Relaxed structures: P-4m2 AlInAs2(100) [zincblende (110)] on Fm-3m Rb2O(111)

4 cells of AlInAs2(100) on 5 of Rb2O(111), with [010] along [1-21]; the film is strained by +0.5% and −0.8% in the plane and +0.0% along its normal. The learned potential PET-MAD placed the film on the substrate, for up to three pairs of terminations. DFT then relaxed up to 6 Å on each side of the interface, with the rest of the substrate held and the rest of the film rigid, and the same atoms of each slab alone.

The interface (24 Al, 48 As, 24 In, 25 O and 50 Rb atoms), relaxed in r2SCAN+rVV10:
171
Lattice="0 8.2129 0 -11.8543 -4.1064 0 0 0 57.6" pbc="T T F"
Rb -9.478 -2.742 6.773
Rb -11.849 1.365 6.773
Rb -7.107 1.365 6.773
Rb -2.366 1.365 6.773
Rb -4.736 5.471 6.773
O -7.119 -1.369 7.942
O -9.49 2.737 7.942
O -4.748 2.737 7.942
O -0.007 2.737 7.942
O -2.377 6.844 7.942
Rb -9.48 -0.002 8.89
Rb -4.739 -0.002 8.89
Rb -11.851 4.105 8.89
Rb -7.11 4.105 8.89
Rb -2.368 4.105 8.89
Rb -7.112 -1.37 10.855
Rb -9.483 2.737 10.855
Rb -4.742 2.737 10.855
Rb 0 2.737 10.855
Rb -2.371 6.843 10.855
O -9.483 0 11.837
O -4.742 0 11.837
O 0 0 11.837
O -7.113 4.106 11.837
O -2.371 4.106 11.837
Rb -9.483 -2.738 12.805
Rb -7.113 1.369 12.805
Rb -2.371 1.369 12.805
Rb -4.742 5.475 12.805
Rb 0 5.475 12.805
Rb -9.483 0 14.74
Rb -4.742 0 14.74
Rb 0 0 14.74
Rb -7.113 4.106 14.74
Rb -2.371 4.106 14.74
O -9.483 -2.738 15.708
O -7.113 1.369 15.708
O -2.371 1.369 15.708
O -4.742 5.475 15.708
O 0 5.475 15.708
Rb -7.113 -1.369 16.676
Rb -9.483 2.738 16.676
Rb -4.742 2.738 16.676
Rb 0 2.738 16.676
Rb -2.371 6.844 16.676
Rb -9.483 -2.738 18.612
Rb -7.113 1.369 18.612
Rb -2.371 1.369 18.612
Rb -4.742 5.475 18.612
Rb 0 5.475 18.612
O -7.113 -1.369 19.58
O -9.483 2.738 19.58
O -4.742 2.738 19.58
O 0 2.738 19.58
O -2.371 6.844 19.58
Rb -11.851 -4.082 20.578
Rb -9.482 -0.022 20.586
Rb -4.762 0.028 20.606
Rb -7.107 4.088 20.569
Rb -2.364 4.074 20.58
Rb -9.514 2.738 22.526
Rb -2.363 6.826 22.481
Rb -11.84 -1.383 22.646
Rb -7.088 -1.447 22.59
Rb -4.755 2.795 22.652
O -9.487 -0.007 23.357
O -4.723 -0.037 23.416
O -7.163 4.072 23.368
O -2.373 4.17 23.368
O -0.009 8.179 23.405
Rb -2.413 1.233 24.622
Rb -7.209 1.284 24.556
Rb -0.024 5.508 24.654
Rb -9.405 -2.841 24.767
Rb -4.531 5.589 24.836
As -7.715 -1.053 27.538
As -1.811 7.145 27.542
As -7.755 3.058 27.555
As -1.805 3.066 27.552
Al -6.726 1.008 28.431
Al -0.784 0.998 28.391
Al -6.719 5.101 28.413
Al -0.805 5.105 28.459
In -9.164 -1.076 29.791
In -3.246 -1.075 29.802
In -9.167 3.032 29.818
In -3.234 3.032 29.81
As -10.807 -3.129 29.981
As -10.801 0.978 30.004
As -4.878 0.982 29.995
As -4.879 5.082 29.988
As -7.641 -1.08 31.963
Al -6.264 0.974 32.04
Al -0.334 0.976 32.034
As -7.636 3.029 31.975
As -1.71 3.027 31.973
Al -6.263 5.083 32.037
Al -0.338 5.081 32.042
As -1.712 7.135 31.965
As -10.825 -3.131 34.082
In -9.207 -1.081 34.081
In -3.28 -1.081 34.081
As -10.825 0.975 34.082
As -4.898 0.975 34.082
In -9.207 3.025 34.081
In -3.28 3.025 34.081
As -4.898 5.081 34.082
As -7.604 -1.085 36.152
Al -6.244 0.97 36.153
Al -0.317 0.97 36.153
As -7.604 3.021 36.152
As -1.677 3.021 36.152
Al -6.244 5.076 36.153
Al -0.317 5.076 36.153
As -1.677 7.127 36.152
As -10.825 -3.131 38.224
In -9.207 -1.081 38.223
In -3.28 -1.081 38.223
As -10.825 0.975 38.224
As -4.898 0.975 38.224
In -9.207 3.025 38.223
In -3.28 3.025 38.223
As -4.898 5.081 38.224
As -7.604 -1.085 40.293
Al -6.244 0.97 40.295
Al -0.317 0.97 40.295
As -7.604 3.021 40.293
As -1.677 3.021 40.293
Al -6.244 5.076 40.295
Al -0.317 5.076 40.295
As -1.677 7.127 40.293
As -10.825 -3.131 42.366
In -9.207 -1.081 42.364
In -3.28 -1.081 42.364
As -10.825 0.975 42.366
As -4.898 0.975 42.366
In -9.207 3.025 42.364
In -3.28 3.025 42.364
As -4.898 5.081 42.366
As -7.604 -1.085 44.435
Al -6.244 0.97 44.437
Al -0.317 0.97 44.437
As -7.604 3.021 44.435
As -1.677 3.021 44.435
Al -6.244 5.076 44.437
Al -0.317 5.076 44.437
As -1.677 7.127 44.435
As -10.85 -3.135 46.516
In -9.218 -1.083 46.478
In -3.291 -1.083 46.478
As -10.85 0.971 46.516
As -4.923 0.971 46.516
In -9.218 3.024 46.478
In -3.291 3.024 46.478
As -4.923 5.078 46.516
As -7.609 -1.085 48.577
Al -6.245 0.968 48.642
Al -0.318 0.968 48.642
As -7.609 3.021 48.577
As -1.682 3.021 48.577
Al -6.245 5.074 48.642
Al -0.318 5.074 48.642
As -1.682 7.127 48.577
In -9.649 -1.086 50.166
In -3.722 -1.086 50.166
In -9.649 3.02 50.166
In -3.722 3.02 50.166
As -11.039 -3.141 50.822
As -11.039 0.966 50.822
As -5.111 0.966 50.822
As -5.111 5.072 50.822

The strained slab of P-4m2 AlInAs2(100) [zincblende (110)] alone (24 Al, 48 As and 24 In atoms), relaxed in r2SCAN+rVV10:
96
Lattice="0 8.2129 0 -11.8543 -4.1064 0 0 0 38.4" pbc="T T F"
As -7.767 -1.089 7.56
As -7.767 3.018 7.56
As -1.84 3.018 7.56
As -1.84 7.124 7.56
Al -6.679 0.964 8.333
Al -0.752 0.965 8.333
Al -6.679 5.071 8.333
Al -0.752 5.071 8.333
In -9.197 -1.089 9.797
In -3.27 -1.089 9.797
In -9.197 3.017 9.798
In -3.27 3.017 9.797
As -10.819 -3.143 9.984
As -10.819 0.964 9.984
As -4.891 0.964 9.984
As -4.891 5.071 9.984
As -7.661 -1.089 11.966
Al -6.28 0.964 12.034
Al -0.353 0.964 12.034
As -7.661 3.018 11.966
As -1.734 3.018 11.966
Al -6.28 5.071 12.034
Al -0.353 5.071 12.034
As -1.734 7.124 11.966
As -10.847 -3.142 14.077
In -9.229 -1.092 14.076
In -3.302 -1.092 14.076
As -10.847 0.965 14.077
As -4.919 0.965 14.077
In -9.229 3.015 14.076
In -3.302 3.015 14.076
As -4.919 5.071 14.077
As -7.626 -1.096 16.146
Al -6.266 0.959 16.148
Al -0.339 0.959 16.148
As -7.626 3.011 16.146
As -1.699 3.011 16.146
Al -6.266 5.066 16.148
Al -0.339 5.066 16.148
As -1.699 7.117 16.146
As -10.847 -3.142 18.219
In -9.229 -1.092 18.217
In -3.302 -1.092 18.217
As -10.847 0.965 18.219
As -4.919 0.965 18.219
In -9.229 3.015 18.217
In -3.302 3.015 18.217
As -4.919 5.071 18.219
As -7.626 -1.096 20.288
Al -6.266 0.959 20.29
Al -0.339 0.959 20.29
As -7.626 3.011 20.288
As -1.699 3.011 20.288
Al -6.266 5.066 20.29
Al -0.339 5.066 20.29
As -1.699 7.117 20.288
As -10.847 -3.142 22.36
In -9.229 -1.092 22.359
In -3.302 -1.092 22.359
As -10.847 0.965 22.36
As -4.919 0.965 22.36
In -9.229 3.015 22.359
In -3.302 3.015 22.359
As -4.919 5.071 22.36
As -7.626 -1.096 24.429
Al -6.266 0.959 24.431
Al -0.339 0.959 24.431
As -7.626 3.011 24.429
As -1.699 3.011 24.429
Al -6.266 5.066 24.431
Al -0.339 5.066 24.431
As -1.699 7.117 24.429
As -10.872 -3.146 26.51
In -9.24 -1.093 26.473
In -3.313 -1.093 26.473
As -10.872 0.961 26.51
As -4.945 0.961 26.51
In -9.24 3.013 26.473
In -3.313 3.013 26.473
As -4.945 5.067 26.51
As -7.631 -1.096 28.572
Al -6.267 0.957 28.636
Al -0.34 0.957 28.636
As -7.631 3.011 28.572
As -1.704 3.011 28.572
Al -6.267 5.064 28.636
Al -0.34 5.064 28.636
As -1.704 7.117 28.572
In -9.671 -1.097 30.16
In -3.743 -1.097 30.16
In -9.671 3.01 30.16
In -3.743 3.01 30.16
As -11.06 -3.151 30.817
As -11.06 0.955 30.817
As -5.133 0.955 30.817
As -5.133 5.062 30.817

The interface (24 Al, 48 As, 24 In, 25 O and 50 Rb atoms), relaxed in r2SCAN+rVV10:
171
Lattice="0 8.2129 0 -11.8543 -4.1064 0 0 0 57.6" pbc="T T F"
Rb -9.478 -2.742 6.762
Rb -11.849 1.365 6.762
Rb -7.107 1.365 6.762
Rb -2.366 1.365 6.762
Rb -4.736 5.471 6.762
O -7.119 -1.369 7.931
O -9.49 2.737 7.931
O -4.748 2.737 7.931
O -0.007 2.737 7.931
O -2.377 6.844 7.931
Rb -9.48 -0.002 8.878
Rb -4.739 -0.002 8.878
Rb -11.851 4.105 8.878
Rb -7.11 4.105 8.878
Rb -2.368 4.105 8.878
Rb -7.112 -1.37 10.844
Rb -9.483 2.737 10.844
Rb -4.742 2.737 10.844
Rb 0 2.737 10.844
Rb -2.371 6.843 10.844
O -9.483 0 11.825
O -4.742 0 11.825
O 0 0 11.825
O -7.113 4.106 11.825
O -2.371 4.106 11.825
Rb -9.483 -2.738 12.793
Rb -7.113 1.369 12.793
Rb -2.371 1.369 12.793
Rb -4.742 5.475 12.793
Rb 0 5.475 12.793
Rb -9.483 0 14.729
Rb -4.742 0 14.729
Rb 0 0 14.729
Rb -7.113 4.106 14.729
Rb -2.371 4.106 14.729
O -9.483 -2.738 15.697
O -7.113 1.369 15.697
O -2.371 1.369 15.697
O -4.742 5.475 15.697
O 0 5.475 15.697
Rb -7.113 -1.369 16.665
Rb -9.483 2.738 16.665
Rb -4.742 2.738 16.665
Rb 0 2.738 16.665
Rb -2.371 6.844 16.665
Rb -9.483 -2.738 18.6
Rb -7.113 1.369 18.6
Rb -2.371 1.369 18.6
Rb -4.742 5.475 18.6
Rb 0 5.475 18.6
O -7.113 -1.369 19.568
O -9.483 2.738 19.568
O -4.742 2.738 19.568
O 0 2.738 19.568
O -2.371 6.844 19.568
Rb -9.507 0.042 20.592
Rb -4.731 0.025 20.561
Rb -11.85 4.087 20.56
Rb -7.108 4.078 20.572
Rb -2.372 4.096 20.575
Rb -7.113 -1.353 22.444
Rb -11.828 -1.426 22.547
Rb -2.407 6.859 22.534
Rb -4.718 2.722 22.621
Rb -9.495 2.801 22.653
O -9.463 -0.02 23.431
O -4.761 -0.017 23.405
O -0.048 -0.005 23.366
O -2.365 4.093 23.361
O -7.118 4.198 23.365
Rb -0.11 5.4 24.533
Rb -7.128 1.252 24.625
Rb -4.83 5.509 24.582
Rb -9.296 -2.594 24.748
Rb -2.234 1.314 24.74
As -6.428 -1.055 27.574
As -6.415 3.098 27.578
As -0.473 3.075 27.565
As -0.501 7.178 27.587
In -5.044 1.017 28.232
In -10.983 -3.095 28.304
In -10.952 1.025 28.284
In -5.045 5.128 28.352
Al -7.549 -1.044 29.774
As -3.006 1.008 29.822
Al -7.537 3.064 29.777
Al -1.615 3.057 29.76
As -8.924 5.114 29.849
Al -1.616 7.173 29.785
As -8.918 1.012 29.854
As -2.982 5.116 29.87
In -10.546 -3.092 31.939
As -6.239 -1.037 31.894
In -10.55 1.012 31.939
In -4.612 1.015 31.927
As -6.239 3.063 31.9
As -0.316 3.064 31.89
In -4.625 5.118 31.947
As -0.312 7.176 31.902
Al -7.567 -1.041 33.985
As -8.927 1.01 33.983
As -3 1.01 33.983
Al -7.567 3.065 33.985
Al -1.64 3.065 33.985
As -8.927 5.116 33.983
As -3 5.116 33.983
Al -1.64 7.171 33.985
In -10.53 -3.092 36.054
As -6.22 -1.036 36.056
In -10.53 1.014 36.054
In -4.603 1.014 36.054
As -6.22 3.07 36.056
As -0.293 3.07 36.056
In -4.603 5.12 36.054
As -0.293 7.177 36.056
Al -7.567 -1.041 38.127
As -8.927 1.01 38.125
As -3 1.01 38.125
Al -7.567 3.065 38.127
Al -1.64 3.065 38.127
As -8.927 5.116 38.125
As -3 5.116 38.125
Al -1.64 7.171 38.127
In -10.53 -3.092 40.196
As -6.22 -1.036 40.197
In -10.53 1.014 40.196
In -4.603 1.014 40.196
As -6.22 3.07 40.197
As -0.293 3.07 40.197
In -4.603 5.12 40.196
As -0.293 7.177 40.197
Al -7.567 -1.041 42.268
As -8.927 1.01 42.266
As -3 1.01 42.266
Al -7.567 3.065 42.268
Al -1.64 3.065 42.268
As -8.927 5.116 42.266
As -3 5.116 42.266
Al -1.64 7.171 42.268
In -10.53 -3.092 44.338
As -6.22 -1.036 44.339
In -10.53 1.014 44.338
In -4.603 1.014 44.338
As -6.22 3.07 44.339
As -0.293 3.07 44.339
In -4.603 5.12 44.338
As -0.293 7.177 44.339
As -8.955 -3.087 46.437
Al -7.585 -1.034 46.38
As -8.955 1.019 46.437
As -3.028 1.019 46.437
Al -7.585 3.072 46.38
Al -1.658 3.072 46.38
As -3.028 5.126 46.437
Al -1.658 7.179 46.38
As -6.196 -1.038 48.422
As -6.196 3.069 48.422
As -0.269 3.069 48.422
As -0.269 7.175 48.422
In -10.498 -3.091 48.603
In -10.498 1.015 48.603
In -4.571 1.015 48.603
In -4.571 5.122 48.603
Al -7.966 -1.033 50.084
Al -7.966 3.073 50.084
Al -2.039 3.073 50.084
Al -2.039 7.18 50.084
As -9.058 -3.089 50.832
As -9.058 1.017 50.832
As -3.131 1.017 50.832
As -3.131 5.123 50.832

The strained slab of P-4m2 AlInAs2(100) [zincblende (110)] alone (24 Al, 48 As and 24 In atoms), relaxed in r2SCAN+rVV10:
96
Lattice="0 8.2129 0 -11.8543 -4.1064 0 0 0 38.4" pbc="T T F"
As -6.44 -1.039 7.582
As -6.439 3.068 7.582
As -0.513 3.067 7.582
As -0.515 7.173 7.582
In -10.977 -3.093 8.246
In -10.976 1.015 8.244
In -5.048 1.016 8.244
In -5.049 5.122 8.245
As -8.936 -3.091 9.832
Al -7.572 -1.038 9.764
As -8.936 1.015 9.831
As -3.009 1.016 9.832
Al -7.572 3.068 9.763
Al -1.643 3.069 9.764
As -3.008 5.121 9.832
Al -1.645 7.175 9.764
In -10.549 -3.089 11.927
As -6.251 -1.034 11.887
In -10.549 1.018 11.928
In -4.621 1.02 11.928
As -6.252 3.073 11.887
As -0.325 3.071 11.888
In -4.621 5.125 11.928
As -0.325 7.178 11.887
As -8.93 -3.091 13.97
Al -7.571 -1.036 13.971
As -8.93 1.016 13.97
As -3.003 1.016 13.97
Al -7.571 3.071 13.971
Al -1.644 3.071 13.971
As -3.003 5.122 13.97
Al -1.644 7.177 13.971
In -10.534 -3.087 16.041
As -6.224 -1.03 16.042
In -10.534 1.02 16.041
In -4.606 1.02 16.041
As -6.224 3.076 16.042
As -0.297 3.076 16.042
In -4.606 5.126 16.041
As -0.297 7.182 16.042
As -8.93 -3.091 18.111
Al -7.571 -1.036 18.113
As -8.93 1.016 18.111
As -3.003 1.016 18.111
Al -7.571 3.071 18.113
Al -1.644 3.071 18.113
As -3.003 5.122 18.111
Al -1.644 7.177 18.113
In -10.534 -3.087 20.182
As -6.224 -1.03 20.184
In -10.534 1.02 20.182
In -4.606 1.02 20.182
As -6.224 3.076 20.184
As -0.297 3.076 20.184
In -4.606 5.126 20.182
As -0.297 7.182 20.184
As -8.93 -3.091 22.253
Al -7.571 -1.036 22.255
As -8.93 1.016 22.253
As -3.003 1.016 22.253
Al -7.571 3.071 22.255
Al -1.644 3.071 22.255
As -3.003 5.122 22.253
Al -1.644 7.177 22.255
In -10.534 -3.087 24.324
As -6.224 -1.03 24.325
In -10.534 1.02 24.324
In -4.606 1.02 24.324
As -6.224 3.076 24.325
As -0.297 3.076 24.325
In -4.606 5.126 24.324
As -0.297 7.182 24.325
As -8.958 -3.081 26.424
Al -7.589 -1.028 26.367
As -8.958 1.025 26.424
As -3.031 1.025 26.424
Al -7.589 3.078 26.367
Al -1.662 3.078 26.367
As -3.031 5.131 26.424
Al -1.662 7.184 26.367
As -6.2 -1.032 28.408
As -6.2 3.074 28.408
As -0.272 3.074 28.408
As -0.272 7.181 28.408
In -10.502 -3.086 28.589
In -10.502 1.021 28.589
In -4.575 1.021 28.589
In -4.575 5.127 28.589
Al -7.969 -1.027 30.07
Al -7.969 3.079 30.07
Al -2.042 3.079 30.07
Al -2.042 7.185 30.07
As -9.062 -3.084 30.818
As -9.062 1.023 30.818
As -3.134 1.023 30.818
As -3.134 5.129 30.818
